Relaxed point defects in NiTiTeO6 (P-31c)

Each is one defect in a periodic cell, named by the atoms that it adds and removes. Nearby atoms may have rearranged, and its site needn't be the most stable one. Unless it was free, the lattice is the bulk crystal's, which may come from another functional.

One O vacancy (Ni8O47Te8Ti8), relaxed in r2SCAN+U:
71
Lattice="10.1444 0 0 -5.0722 8.7853 0 15.2166 -17.5706 8.8469" pbc="T T T"
Ni 5.118 0.015 0.01
Ni 2.516 4.429 0.024
Ni 5.014 8.741 0.02
O 6.691 5.896 1.144
O 4.233 -1.576 1.168
O 9.276 -1.579 1.191
O 1.796 0.031 1.168
O 6.883 0.022 1.222
O 4.153 1.518 1.197
O 9.222 1.527 1.215
O 1.66 2.814 1.229
O 6.762 2.815 1.212
O -0.757 4.401 1.212
O 4.328 4.398 1.171
O 1.622 5.916 1.2
Ti 2.563 -1.478 2.137
Te 10.152 -2.963 2.208
Ti 7.614 -1.478 2.239
Ti 0.003 2.919 2.219
Ti 5.078 2.9 2.203
Te 5.079 -2.94 2.251
Te 2.54 1.444 2.267
Te 7.622 1.453 2.28
O 13.585 -2.848 3.241
O 11.059 -1.613 3.225
O 8.494 -5.965 3.271
O 5.823 -4.382 3.282
O 10.9 -4.386 3.257
O 8.543 -2.868 3.262
O 5.953 -1.567 3.276
O 3.288 -0.01 3.258
O 8.39 0 3.299
O 5.99 1.53 3.287
O 11.048 1.483 3.288
O 13.583 -6.004 3.357
Ni 10.245 -0.169 4.326
Ni 7.62 -4.388 4.443
Ni 12.656 -4.343 4.446
Ni 10.152 -8.76 4.489
O 14.381 -4.281 5.548
O 9.244 -10.288 5.606
O 14.316 -10.28 5.592
O 16.98 -8.805 5.596
O 9.27 -7.216 5.626
O 6.759 -5.916 5.576
O 9.381 -4.362 5.581
O 6.742 -2.796 5.598
O 11.797 -2.801 5.617
O 11.949 -8.699 5.655
O 11.758 -5.938 5.686
Te 15.089 -5.916 6.454
Ti 20.29 -11.752 6.647
Te 12.672 -10.188 6.606
Te 17.78 -10.218 6.636
Te 10.068 -5.809 6.604
Ti 15.223 -11.664 6.69
Ti 17.652 -7.267 6.698
Ti 12.51 -7.229 6.987
O 20.95 -13.306 7.58
O 13.505 -8.739 7.643
O 13.563 -14.666 7.697
O 15.906 -13.189 7.693
O 13.539 -11.555 7.671
O 18.627 -11.587 7.697
O 11.074 -10.291 7.681
O 16.15 -10.303 7.699
O 18.499 -8.793 7.691
O 16.083 -7.252 7.692
O 18.549 -14.656 7.784
O 10.887 -7.197 7.795
Ni 22.799 -13.193 8.832
